Relaxed structures from a DFT study of an O vacancy near the interface of amorphous Al2O3 on amorphous InGaZn4O7

They can include metastable forms and reference structures, such as a clean host or a free molecule. Learned potentials proposed many of the starting structures, and made any amorphous part.

A periodic cell (Al52Ga11In11O154Zn44), relaxed in HSE06:
272
Lattice="11 0 0 0 11 0 0 0 25.5228" pbc="T T T"
Al 3.617 1.309 0.032
Zn 3.542 4.336 0.05
Zn 0.558 1.3 0.215
O 5.491 3.823 0.164
O 8.571 7.741 0.178
Al 10.695 4.541 0.33
Zn 2.24 6.952 0.373
Zn 10.524 7.878 0.441
Zn 5.089 8.62 0.375
Ga 6.641 0.476 0.491
O 7.003 9.707 0.558
In 7.59 5.811 0.68
O 3.196 8.812 0.765
Zn 8.611 2.285 1.402
O 2.991 5.581 1.424
O 6.011 7.192 1.416
O 3.943 1.855 1.678
O 10.425 1.552 1.832
O 6.861 1.358 2.084
O 7.768 3.969 2.062
O 10.868 4.46 2.111
O 0.858 7.596 2.095
In 7.745 8.445 2.114
In 5.71 3.194 2.26
Zn 4.452 6.523 2.37
O 8.637 6.575 2.545
Zn 1.348 5.694 2.567
Zn 2.356 8.912 2.609
Zn 10.725 10.896 2.808
O 9.531 9.368 2.94
Ga 3.04 0.969 3.042
O 1.676 10.696 3.003
Zn 0.327 2.792 3.169
O 4.884 4.89 3.306
In 8.933 4.828 3.644
Zn 10.5 7.727 3.566
O 3.788 7.922 3.607
O 6.948 9.598 3.619
O 4.404 0.024 3.812
Zn 6.309 0.655 3.838
O 2.183 2.472 3.783
O 5.534 2.552 4.351
O 1.956 5.486 4.436
Zn 5.258 8.985 4.423
In 3.44 3.888 4.623
Ga 8.624 10.037 4.578
O 10.215 3.423 4.694
O 10.253 0.19 4.78
Zn 5.749 5.767 4.833
O 0.916 8.406 4.877
O 9.954 6.323 5.014
Zn 2.599 7.334 5.075
O 7.572 5.052 5.276
Zn 0.961 10.348 5.28
O 7.654 0.445 5.351
O 6.352 7.413 5.56
Zn 4.267 0.563 5.682
In 0.386 4.873 5.736
O 8.937 8.654 5.738
Ga 8.129 6.902 5.897
Zn 9.427 1.566 5.957
O 2.408 0.324 6.139
O 4.636 4.674 6.072
In 6.451 3.269 6.168
O 5.032 9.794 6.177
In 10.73 7.987 6.628
O 1.805 3.646 6.69
O 3.248 7.766 6.834
Zn 6.593 10.855 6.898
O 5.369 1.525 6.993
Zn 1.522 1.721 7.031
O 8.202 2.514 7.13
Zn 5.345 8.198 7.232
Zn 2.83 9.66 7.331
O 0.577 6.211 7.414
O 0.753 9.572 7.426
O 10.718 1.531 7.609
O 8.768 7.004 7.716
Zn 4.688 5.173 7.957
O 6.271 4.112 8.171
Zn 2.329 6.874 8.254
O 6.689 9.681 8.423
Ga 1.961 3.918 8.539
O 5.603 6.807 8.522
Zn 4.236 1.308 8.555
Zn 9.739 2.935 8.559
Zn 0.065 10.872 8.691
Zn 7.048 2.451 8.782
Zn 7.316 5.709 8.826
O 3.783 10.442 8.823
O 2.547 2.205 8.927
Zn 10.278 5.804 8.958
O 3.125 5.193 9.116
In 8.309 8.622 9.128
O 8.808 4.57 9.334
O 0.397 4.066 9.456
O 9.423 10.282 9.536
O 5.695 1.545 9.891
O 2.38 7.819 9.871
O 8.6 2.169 10.084
Zn 5.761 10.412 10.083
O 10.565 7.187 10.255
O 1.077 0.03 10.375
O 7.557 7.165 10.379
Zn 5.552 7.364 10.374
In 2.846 9.759 10.564
Ga 8.661 0.469 10.763
In 2.108 1.799 10.983
Ga 8.399 3.812 11.103
Ga 1.141 7.387 11.136
O 4.787 8.997 11.081
Zn 3.498 5.238 11.214
Ga 5.425 2.626 11.344
O 6.585 4.085 11.354
Zn 0.343 4.498 11.411
O 7.213 10.581 11.368
O 3.726 3.321 11.563
O 3.53 0.471 11.694
Zn 9.062 7.076 11.664
Zn 10.878 10 11.789
O 9.54 5.077 11.884
O 4.893 6.363 11.967
O 1.698 5.819 12.052
O 1.496 8.911 12.133
O 0.722 2.755 12.202
O 9.732 0.505 12.267
O 9.503 8.753 12.404
O 8.431 2.736 12.82
Zn 6.431 5.523 12.796
Zn 4.552 8.264 12.838
Zn 8.108 9.867 12.932
O 5.686 1.75 13.055
Ga 10.158 2.118 13.186
Al 4.225 0.6 13.288
O 7.868 6.474 13.74
Zn 9.556 5.45 13.843
Zn 4.305 3.319 13.966
Al 1.844 5.996 13.958
O 2.977 7.417 13.974
O 4.512 10.049 13.992
Ga 7.122 2.532 14.057
Zn 1.584 9.137 14.112
Zn 1.631 2.584 14.154
O 2.7 4.421 14.25
O 0.165 6.591 14.224
O 3.296 1.666 14.262
O 6.172 4.15 14.332
O 0.178 1.292 14.444
O 10.342 3.759 14.386
O 5.642 7.894 14.618
O 7.292 10.129 14.661
Al 7.424 7.391 15.217
Al 4.095 7.297 15.305
Al 5.663 9.709 15.29
Al 0.402 10.914 15.453
O 7.718 1.72 15.64
Al 8.117 0.024 15.924
O 9.741 10.382 15.948
O 4.343 5.708 16.044
O 1.792 5.952 15.993
Al 0.146 6.676 16.005
O 8.98 7.743 16.039
Al 10.69 3.722 16.078
Al 2.848 4.421 16.14
Al 5.938 4.65 16.093
O 1.446 3.21 16.234
O 4.608 3.265 16.172
O 6.815 6.248 16.413
O 5.314 0.064 16.543
O 10.093 5.365 16.614
O 3.495 8.089 16.737
O 6.426 8.807 16.761
O 7.452 4.015 16.935
O 0.954 0.437 16.977
O 0.432 8.19 16.964
Al 9.811 8.941 16.965
Al 4.824 1.733 17.055
O 9.844 2.744 17.21
Al 1.591 1.916 17.484
Al 7.977 2.374 17.477
Al 8.511 5.322 17.537
Al 3.54 6.339 17.691
Al 2.044 8.556 17.716
O 7.746 10.99 17.693
O 3.281 1.474 17.898
O 3.065 4.628 17.946
Al 6.441 7.396 17.942
Al 6.11 10.182 17.994
O 6.158 2.254 18.161
O 5.066 6.431 18.573
O 7.785 6.51 18.671
O 2.349 7.126 18.675
O 9.509 9.37 18.668
O 2.268 9.922 18.777
O 1.092 2.854 18.896
O 8.785 1.829 19.087
Al 10.191 2.999 19.078
O 9.183 4.498 19.077
O 5.974 8.76 19.123
Al 8.965 0.074 19.237
Al 3.337 0.264 19.2
O 5.099 0.073 19.302
Al 2.493 4.073 19.519
Al 5.758 2.998 19.694
O 3.954 3.024 20.096
O 6.482 4.569 20.098
O 1.141 5.213 20.08
Al 10.002 8.43 20.07
O 10.683 0.19 20.237
Al 8.236 5.526 20.178
Al 5.234 5.801 20.215
O 0.721 8.352 20.192
Al 1.972 6.908 20.374
Al 1.187 10.07 20.385
O 9.4 6.898 20.497
O 7.755 10.736 20.534
Al 5.032 8.552 20.609
O 2.453 0.329 20.741
O 3.579 5.489 20.668
Al 6.104 0.265 20.851
O 10.536 2.961 20.922
O 3.308 8.254 20.995
O 5.917 1.987 21.129
O 5.866 7.088 21.248
Al 0.55 4.298 21.431
Al 10.75 1.36 21.65
O 9.492 9.12 21.633
O 5.293 9.92 21.657
Al 4.29 2.565 21.838
O 2.174 3.705 22.034
O 8.361 5.491 22.04
O 1.828 6.573 22.156
Al 9.029 7.241 22.202
Al 8.405 10.433 22.212
O 0.934 10.036 22.341
Al 2.346 0.259 22.545
O 9.232 1.074 22.496
Al 3.27 5.264 22.521
O 3.959 1.081 22.736
O 4.724 4.018 22.812
Al 2.981 8 22.765
O 1.074 1.562 22.902
O 6.84 0.264 22.978
O 10.768 4.758 22.963
O 7.639 7.868 23.04
Al 5.977 7.16 23.129
O 4.209 6.756 23.185
O 10.44 7.448 23.276
O 7.551 3.324 23.407
Al 8.943 4.533 23.36
Al 10.62 9.262 23.366
Al 5.062 10.514 23.377
Al 7.904 1.602 23.534
O 3.25 9.795 23.472
Al 0.813 6.304 23.665
Al 1.642 3.201 23.758
O 8.969 9.906 23.877
Al 6.037 4.159 24.018
O 2.263 5.027 24.086
O 5.748 8.821 24.086
O 6.54 5.817 24.241
O 1.934 7.822 24.22
Al 7.709 8.857 24.555
O 3.021 2.683 24.731
Al 2.116 9.538 24.993
O 5.044 0.374 25.067
O 0.393 3.115 25.088
O 9.076 4.698 25.134
O 0.299 9.501 25.069
O 8.026 1.427 25.258
O 0.344 6.114 25.426
O 2.172 0.284 25.492

A periodic cell (Al104Ga22In22O309Zn88, charge +2), relaxed in HSE06:
545
Lattice="11 11 0 -11 11 0 0 0 25.5228" pbc="T T T"
Al -7.374 12.337 0.026
Al 3.638 12.333 0.039
Zn 3.555 4.359 0.051
Zn 3.583 15.378 0.056
Zn 0.566 1.337 0.197
O -2.425 7.76 0.165
Zn 0.573 12.331 0.193
O -5.505 14.832 0.167
O 5.533 14.884 0.165
O -2.418 18.754 0.186
Al -0.313 4.582 0.327
Zn 2.251 6.955 0.339
Al -0.284 15.569 0.337
Zn -0.476 7.909 0.45
Zn -5.902 8.632 0.369
Zn 5.106 8.634 0.38
Zn 2.253 17.975 0.387
Zn -0.464 18.894 0.444
Ga -4.354 11.49 0.507
Ga 6.658 11.49 0.487
O -3.983 9.725 0.559
O 7.013 9.72 0.562
In -3.415 5.826 0.666
In -3.4 16.824 0.685
O -7.79 8.838 0.775
O 3.21 8.827 0.76
O 2.997 5.607 1.417
O -4.98 7.203 1.41
O 6.023 7.203 1.43
Zn -2.388 13.313 1.396
Zn 8.631 13.288 1.402
O 3.006 16.601 1.434
O -7.051 12.859 1.683
O 3.972 12.869 1.685
O -0.555 1.557 1.829
O -0.571 12.571 1.808
O -3.208 3.973 2.056
O -0.126 4.481 2.11
O 0.866 7.61 2.094
In -3.254 8.453 2.107
In 7.761 8.455 2.114
O -4.127 12.369 2.1
O 6.878 12.36 2.084
O -3.236 14.991 2.058
O -0.122 15.471 2.119
O 0.883 18.601 2.094
In 5.744 14.204 2.249
In -5.287 14.195 2.265
Zn -6.53 6.535 2.373
Zn 4.461 6.524 2.371
O -2.349 6.587 2.542
Zn 1.361 5.708 2.561
Zn -8.627 8.911 2.62
Zn 2.373 8.9 2.592
Zn 1.367 16.696 2.573
O -2.329 17.589 2.56
Zn -0.319 10.905 2.745
Zn 10.734 10.901 2.805
O -1.462 9.358 2.936
O -1.453 20.365 2.95
O -9.308 10.694 3.037
O 1.668 10.695 3.006
Ga -7.941 11.97 3.049
Ga 3.058 11.971 3.026
Zn 0.342 2.805 3.158
Zn 0.33 13.791 3.163
O 4.867 4.877 3.3
O 4.901 15.89 3.291
Zn -0.5 7.71 3.546
Zn -0.497 18.703 3.534
In -2.057 4.832 3.633
O -7.194 7.922 3.617
O 3.789 7.917 3.616
O -4.037 9.6 3.627
O 6.966 9.594 3.623
In -2.057 15.823 3.638
O 2.187 2.461 3.799
O -6.584 11.025 3.835
O 4.395 11.012 3.819
Zn 6.307 11.648 3.83
O 2.182 13.451 3.782
Zn -4.676 11.662 3.856
O 5.536 13.551 4.33
O 1.954 5.488 4.437
Zn -5.722 8.982 4.432
Zn 5.292 8.952 4.405
O -5.449 13.55 4.365
O 1.967 16.462 4.443
In 3.432 3.885 4.637
Ga -2.36 10.024 4.583
Ga 8.65 10.022 4.588
In 3.463 14.865 4.584
O -0.779 3.417 4.693
O -0.791 14.409 4.687
Zn -5.239 5.746 4.826
O -0.741 11.19 4.752
O 10.287 11.167 4.786
Zn -5.235 16.725 4.813
O 0.933 8.419 4.873
O 0.936 19.391 4.85
O -1.037 6.33 5.012
Zn 1.036 10.38 5.04
O -1.035 17.324 5.023
Zn 2.607 7.322 5.082
Zn 2.616 18.314 5.069
Zn -9.977 10.335 5.227
O -3.417 5.035 5.273
O 7.678 11.452 5.319
O -3.416 16.027 5.275
O -3.33 11.429 5.371
O -4.64 7.395 5.545
O 6.352 7.381 5.527
In 0.386 4.872 5.738
Zn -6.726 11.522 5.708
Zn 4.239 11.483 5.701
In 0.389 15.843 5.732
O -2.066 8.65 5.77
O -2.071 19.651 5.792
Zn -1.571 1.572 5.904
Ga -2.866 6.883 5.897
Ga -2.871 17.878 5.881
Zn -1.598 12.543 5.957
O 4.64 4.669 6.077
O 2.365 11.245 6.146
In 6.443 14.245 6.147
O 4.63 15.653 6.056
O -5.949 9.761 6.208
O 5.085 9.755 6.165
O -8.575 11.269 6.206
In -4.554 14.247 6.186
In -0.251 7.993 6.594
In -0.238 18.949 6.579
O 1.815 3.635 6.671
O 1.754 14.579 6.698
O 3.24 18.74 6.839
O 3.216 7.736 6.87
Zn -4.382 10.811 6.915
Zn 6.621 10.849 6.861
Zn 1.525 1.715 7.007
O -5.621 12.481 7.018
O 5.354 12.494 6.965
Zn 1.476 12.656 7.027
O 8.193 13.484 7.113
Zn -5.672 8.124 7.199
Zn 5.275 8.136 7.172
O -2.813 13.489 7.163
Zn 2.729 9.624 7.347
O 0.555 6.207 7.423
Zn -8.166 9.618 7.416
O 0.563 17.173 7.421
O 0.778 20.486 7.459
O -0.287 1.496 7.576
O 0.748 9.424 7.623
O -0.327 12.457 7.636
O -2.276 6.933 7.723
O -2.271 17.913 7.706
Zn 4.65 16.107 7.948
Zn 4.674 5.182 7.957
O -4.759 15.093 8.186
O 6.241 15.058 8.164
Zn 2.329 17.814 8.239
Zn 2.268 6.895 8.319
O -4.234 9.648 8.443
O 6.817 9.792 8.444
Zn -1.273 2.905 8.502
Ga 1.981 3.9 8.522
O -5.457 6.755 8.509
O 5.622 6.817 8.504
Zn 4.236 12.255 8.531
Ga 1.92 14.842 8.539
Zn -6.776 12.247 8.559
Zn -1.31 13.871 8.59
Zn 0.083 21.854 8.611
Zn 0.003 10.827 8.691
Zn -3.721 5.653 8.797
O 3.819 10.367 8.778
Zn -4.013 13.419 8.808
Zn 7.025 13.395 8.751
Zn -3.68 16.667 8.789
Zn -0.766 5.77 8.935
O -7.159 10.355 8.944
O 2.534 13.131 8.903
O -8.448 13.179 8.899
In 8.316 8.554 9.036
Zn -0.741 16.729 8.953
O 3.105 5.208 9.116
In -2.659 8.532 9.149
O 3.087 16.118 9.107
O -2.217 4.496 9.307
O 0.392 4.048 9.398
O -2.226 15.511 9.372
O 0.368 15.011 9.476
O 9.545 10.123 9.658
O -1.527 10.16 9.76
O 5.709 12.449 9.876
O -5.361 12.512 9.918
O 2.44 18.729 9.883
O 2.27 7.801 9.995
Zn -5.334 10.277 10.031
O 8.612 13.069 10.046
Zn 5.751 10.339 10.057
O -2.469 13.099 10.124
O -0.472 18.132 10.248
O -0.6 7.156 10.282
O -9.842 10.99 10.264
O 1.152 10.969 10.322
O -3.53 7.085 10.351
Zn -5.535 7.303 10.355
Zn 5.577 7.307 10.38
O -3.428 18.166 10.371
In 2.869 9.714 10.508
In -8.142 9.641 10.702
Ga 8.587 11.381 10.703
Ga -2.472 11.414 10.852
In -8.851 12.722 10.963
In 2.153 12.738 10.978
Ga -2.565 3.701 11.054
O 4.762 8.93 11.065
Ga -2.63 14.753 11.132
Ga 1.147 18.261 11.068
Zn 3.479 5.202 11.221
Ga 0.984 7.339 11.187
Zn 3.443 16.11 11.19
O -6.233 8.863 11.271
Ga 5.424 13.504 11.344
O 6.631 14.914 11.34
Zn 0.394 4.383 11.351
O 7.212 10.439 11.361
O -3.949 10.545 11.354
Ga -5.638 13.557 11.383
O -4.435 14.979 11.437
Zn -0.2 20.945 11.364
Zn -0.203 10.06 11.501
O 3.726 14.208 11.497
O -7.343 14.258 11.52
Zn 0.335 15.422 11.456
Zn -1.973 18.013 11.643
Zn -2.116 6.888 11.659
O 3.553 11.368 11.674
O -1.407 4.94 11.819
O -6.082 6.136 11.909
O 4.914 6.292 11.923
O -7.556 11.347 11.856
O -1.476 16.029 11.889
O 1.253 19.824 12.038
O 0.688 2.63 12.139
O 1.646 5.764 12.05
O 1.688 16.758 12.081
O 9.677 11.341 12.215
O -1.265 11.463 12.217
O 0.723 13.653 12.165
O 0.928 8.767 12.341
O -1.945 8.623 12.555
O -1.476 19.635 12.61
Zn -4.565 5.313 12.753
Zn 4.496 8.235 12.837
Zn -4.602 16.46 12.828
O -2.484 2.689 12.898
Zn -3.541 9.58 12.941
O -2.545 13.71 12.931
Zn -6.354 7.796 12.957
Zn 8.127 9.892 12.964
Ga -0.81 1.919 13.095
O -5.434 12.703 13.122
O 5.704 12.665 13.066
Ga -0.824 13.018 13.13
Al 4.206 11.526 13.289
Al -6.903 11.536 13.451
O -3.012 6.188 13.624
Zn -0.495 8.332 13.678
Zn 0.11 19.55 13.688
Zn -1.42 5.139 13.775
Zn -1.441 16.41 13.839
O -3.118 17.403 13.752
Al 1.9 5.981 13.939
O 3.099 7.273 13.904
O 2.961 18.491 13.909
O 4.536 10.003 14.009
Zn 4.317 14.241 14.027
Al 1.973 17.017 14.043
Ga -3.945 13.467 14.07
Ga 7.134 13.462 14.075
Zn 1.607 13.604 14.136
Zn -6.713 14.254 14.069
Zn 1.548 2.639 14.191
O 0.164 6.604 14.214
O -4.781 8.194 14.173
O 3.236 12.627 14.166
O 2.714 4.393 14.271
O -0.392 14.881 14.292
O 6.19 15.077 14.328
O 2.736 15.398 14.251
O 0.213 17.677 14.309
O 0.18 1.191 14.402
O -0.394 3.736 14.43
O -6.843 9.961 14.351
O -7.803 12.648 14.384
O -4.849 15.127 14.362
O 0.138 12.262 14.475
O 5.697 7.875 14.627
O -4.008 10.557 14.55
O 7.306 10.169 14.681
Al -3.401 7.314 14.947
O 1.235 20.612 14.885
Al -8.176 8.881 14.963
Al -3.583 18.349 15.203
Al 4.122 7.294 15.284
Al -5.33 9.618 15.27
Al 5.685 9.698 15.305
O -1.835 7.975 15.645
Al -10.644 10.981 15.586
O 7.746 12.731 15.69
O -3.529 12.803 15.747
O 1.77 5.938 15.963
Al 0.187 6.718 16.015
O 9.728 10.347 15.978
O -1.553 10.62 16.009
Al 8.107 11.03 15.979
Al -3.278 11.087 16.017
Al -0.225 14.784 16.005
Al 5.93 15.754 16.041
O 4.395 16.661 16.026
O 1.846 16.952 16.022
O -2.038 18.733 16.025
Al -0.234 3.822 16.148
O 4.357 5.723 16.08
Al -0.433 11.977 16.064
O 4.581 14.187 16.128
Al 2.995 15.389 16.142
Al -5.052 15.651 16.119
Al 0.218 17.647 16.124
Al 2.878 4.432 16.175
O -6.403 14.291 16.223
O 1.48 3.238 16.31
O -4.044 6.356 16.273
O 1.49 14.207 16.259
O -4.159 17.243 16.447
O -0.927 5.474 16.611
O -7.787 8.387 16.602
O -5.673 11.118 16.604
O 5.326 11.063 16.559
O -0.881 16.334 16.643
O 3.499 8.1 16.707
O -4.537 8.925 16.729
O -1.2 13.5 16.672
O 0.475 8.332 16.807
O 6.427 8.817 16.784
Al -1.152 9.112 16.84
O -3.597 4.081 16.925
O -3.514 15.051 16.975
Al -1.25 19.911 17.02
O -10.126 11.533 17.088
Al 4.843 12.725 17.075
Al -6.169 12.772 17.117
O 0.352 19.14 17.103
O -1.17 2.871 17.219
O 0.736 11.596 17.218
Al 3.525 17.448 17.413
Al -2.512 5.348 17.525
Al -3.076 13.397 17.462
Al 7.97 13.454 17.477
Al -2.5 16.384 17.528
Al 1.602 1.977 17.568
Al 1.642 12.996 17.581
Al 3.559 6.382 17.711
Al 2.066 8.607 17.678
O 7.747 10.97 17.731
Al -4.553 7.461 17.829
O -3.351 11.113 17.822
O 3.29 12.47 17.921
O 3.093 15.679 17.935
Al 1.949 19.622 17.854
O 3.064 4.682 17.981
Al 6.452 7.428 17.967
Al 6.115 10.194 18.02
O -7.719 12.515 17.95
Al -4.951 10.251 18.061
O -4.846 13.329 18.224
O 6.167 13.283 18.166
O -5.958 6.545 18.428
O 5.077 6.469 18.597
O -3.225 6.581 18.601
O 2.318 7.173 18.648
O -1.472 9.437 18.577
O 2.441 18.159 18.637
O 2.269 9.964 18.744
O -3.183 17.555 18.689
O -1.509 20.387 18.706
O -8.771 10.019 18.845
O -2.023 12.915 18.926
O 1.052 13.967 18.919
O 1.081 2.924 18.956
Al -0.829 3.056 19.1
O -1.857 4.546 19.074
O -5.03 8.803 19.096
O 5.985 8.781 19.147
O 8.796 12.856 19.058
O -1.774 15.519 19.058
Al -2.015 11.149 19.225
Al 3.359 11.264 19.222
O 5.114 11.098 19.322
Al 8.963 11.104 19.254
Al -7.676 11.333 19.275
Al -0.73 14.093 19.289
O -5.923 11.127 19.381
Al 2.554 15.215 19.524
Al 2.501 4.144 19.571
Al -5.256 14.062 19.747
Al 5.747 14.058 19.682
O -4.548 4.652 20.023
Al -1.024 8.49 20.01
O 1.126 5.285 20.09
Al -5.79 5.902 20.07
O -7.05 14.064 20.133
O 3.95 14.078 20.093
O -4.496 15.623 20.117
O 1.144 16.274 20.09
Al -0.974 19.45 20.088
Al -2.806 5.598 20.152
Al 5.242 5.845 20.241
O 0.699 8.413 20.166
Al -2.736 16.557 20.187
O 0.754 19.395 20.152
O 10.673 11.234 20.268
O -0.324 11.259 20.254
Al 2.036 17.951 20.349
O -1.63 6.962 20.443
Al 1.946 6.976 20.363
Al -9.823 10.131 20.433
Al 1.164 10.126 20.374
O -3.215 10.87 20.535
O -1.558 17.91 20.515
Al -5.958 8.608 20.593
Al 5.037 8.591 20.627
O 7.763 10.778 20.554
O 3.584 16.552 20.628
O 3.58 5.524 20.67
O 2.449 11.353 20.739
O -8.567 11.406 20.799
O -0.5 3.019 20.943
Al -4.879 11.329 20.916
Al 6.119 11.318 20.884
O -7.682 8.307 20.989
O 3.303 8.297 20.985
O -0.432 14.017 21.048
O 5.926 13.049 21.118
O -5.135 7.123 21.185
O -5.074 13.054 21.175
O 5.867 7.129 21.269
Al 0.53 4.355 21.432
Al 0.611 15.386 21.486
O -1.531 9.17 21.578
O -1.493 20.141 21.644
Al -0.254 1.419 21.665
O -5.676 9.944 21.675
O 5.294 9.96 21.667
Al -0.211 12.371 21.724
Al 4.298 13.615 21.833
Al -6.712 13.601 21.874
O 2.154 3.758 22.033
O -2.637 5.549 22.007
O -2.615 16.509 22.044
O 2.213 14.755 22.051
O 1.849 17.607 22.148
O 1.828 6.628 22.15
Al -1.968 7.306 22.158
Al -2.578 10.482 22.206
Al 8.423 10.468 22.221
Al -1.949 18.265 22.218
O 0.905 10.11 22.338
O -10.057 10.059 22.366
Al 3.263 5.31 22.528
Al 2.37 11.291 22.547
O -1.746 12.115 22.534
O 9.239 12.107 22.513
Al 3.308 16.314 22.521
Al -8.656 11.303 22.592
O 3.977 12.12 22.722
Al -8.008 8.044 22.76
Al 2.981 8.039 22.762
O -7.031 12.113 22.767
O -6.283 15.063 22.829
O 4.738 15.064 22.806
O 1.066 1.606 22.924
O 1.124 12.601 22.939
O -0.242 4.825 22.962
O -3.359 7.919 23.003
O -4.151 11.309 22.962
O 6.842 11.312 22.967
O -0.204 15.825 22.996
Al -5.005 7.193 23.083
Al 5.981 7.192 23.144
O 7.654 7.879 23.053
O -6.769 6.805 23.158
O 4.206 6.798 23.191
O -0.561 7.505 23.244
Al -2.069 4.599 23.343
O -0.543 18.484 23.294
Al -0.37 9.305 23.383
Al -5.931 10.528 23.394
Al 5.074 10.547 23.382
O -3.437 14.361 23.419
O 7.56 14.369 23.389
Al -2.033 15.562 23.373
Al -0.373 20.292 23.389
O -7.738 9.822 23.48
O 3.245 9.835 23.469
Al -3.092 12.64 23.549
Al 7.907 12.649 23.531
Al 0.797 6.351 23.652
Al 0.84 17.348 23.678
Al 1.636 3.249 23.765
Al 1.692 14.247 23.782
O -2.024 9.931 23.864
O 8.972 9.933 23.886
Al -4.957 15.188 24.027
Al 6.053 15.203 24.004
O 2.26 5.072 24.089
O -5.236 8.848 24.087
O 5.757 8.852 24.087
O 2.304 16.072 24.096
O -4.438 5.859 24.206
O 1.924 7.87 24.213
O 1.956 18.848 24.225
O -4.463 16.847 24.256
Al -3.287 8.877 24.543
Al 7.722 8.873 24.562
O -7.986 13.717 24.738
O 3.068 13.719 24.745
Al -8.873 9.559 25.004
Al 2.124 9.57 25.005
O 0.388 3.157 25.089
O -1.927 4.738 25.121
O 0.304 9.545 25.084
O -5.945 11.396 25.075
O 5.058 11.396 25.066
O 0.43 14.153 25.093
O -1.906 15.717 25.146
O 0.31 20.521 25.088
O -2.978 12.447 25.267
O 8.026 12.461 25.253
O 0.337 6.155 25.416
O 0.366 17.14 25.437
O -8.821 11.312 25.473
O 2.192 11.311 25.519
